Relaxed point defects in NaInO2 (R-3m)

Each is one defect in a periodic cell, named by the atoms that it adds and removes. Nearby atoms may have rearranged, and its site needn't be the most stable one. Unless it was free, the lattice is the bulk crystal's, which may come from another functional.

One O vacancy (In25Na25O49), relaxed in r2SCAN:
99
Lattice="-8.1021 -4.6777 5.4382 0 9.3555 5.4382 -8.1021 4.6777 -5.4382" pbc="T T T"
In -9.679 3.767 -2.716
In -6.525 3.767 -2.716
In -8.102 6.499 -2.716
O -12.959 1.874 -1.554
O -3.245 1.874 -1.554
O -8.102 10.286 -1.554
O -9.707 1.873 -1.545
O -6.497 1.873 -1.545
O -11.333 4.69 -1.545
O -4.871 4.69 -1.545
O -9.728 7.47 -1.545
O -6.476 7.47 -1.545
Na -8.102 2.704 0.044
Na -11.341 2.808 -0.004
Na -4.863 2.808 -0.004
Na -9.811 5.665 0.044
Na -6.393 5.665 0.044
Na -8.102 8.418 -0.004
O -14.553 0.953 1.509
O -1.651 0.953 1.509
O -9.719 3.744 1.544
O -6.485 3.744 1.544
O -8.102 6.545 1.544
O -8.102 12.127 1.509
O -11.335 0.935 1.556
O -8.102 0.928 1.562
O -4.87 0.935 1.556
O -12.96 3.75 1.556
O -3.244 3.75 1.556
O -11.35 6.553 1.562
O -4.854 6.553 1.562
O -9.727 9.349 1.556
O -6.477 9.349 1.556
In -11.352 -0.934 2.724
In -8.102 -0.94 2.723
In -4.852 -0.934 2.724
In -12.96 1.873 2.709
In -9.724 1.869 2.726
In -6.481 1.869 2.726
In -3.244 1.873 2.709
In -14.587 4.669 2.724
In -11.345 4.678 2.726
In -8.102 4.678 2.714
In -4.859 4.678 2.726
In -1.617 4.669 2.724
In -12.967 7.486 2.723
In -9.724 7.486 2.726
In -6.48 7.486 2.726
In -3.237 7.486 2.723
In -11.337 10.298 2.724
In -8.102 10.287 2.709
In -4.867 10.298 2.724
O -8.102 -2.807 3.881
O -9.724 -0.002 3.89
O -6.481 -0.002 3.89
O -11.34 2.809 3.886
O -8.102 2.808 3.883
O -4.864 2.809 3.886
O -12.965 5.613 3.89
O -9.721 5.613 3.883
O -6.483 5.613 3.883
O -3.239 5.613 3.89
O -14.584 8.42 3.881
O -11.344 8.422 3.89
O -8.102 8.416 3.886
O -4.86 8.422 3.89
O -1.62 8.42 3.881
Na -9.722 -1.87 5.437
Na -6.482 -1.87 5.437
Na -11.328 0.938 5.443
Na -8.102 0.928 5.445
Na -4.876 0.938 5.443
Na -9.72 3.744 5.442
Na -6.484 3.744 5.442
Na -12.954 3.754 5.443
Na -3.25 3.754 5.443
Na -14.583 6.548 5.437
Na -8.102 6.546 5.442
Na -1.622 6.548 5.437
Na -11.349 6.553 5.445
Na -4.855 6.553 5.445
Na -9.728 9.341 5.443
Na -6.476 9.341 5.443
Na -12.962 9.355 5.437
Na -3.242 9.355 5.437
O -8.102 -0.966 7.013
O -9.721 1.866 6.994
O -6.483 1.866 6.994
O -11.346 4.682 6.994
O -8.102 4.678 6.991
O -4.858 4.682 6.994
O -12.99 7.5 7.013
O -9.728 7.485 6.994
O -6.476 7.485 6.994
O -3.214 7.5 7.013
In -8.102 2.804 8.158
In -9.725 5.615 8.158
In -6.479 5.615 8.158
Na -8.102 4.678 10.864
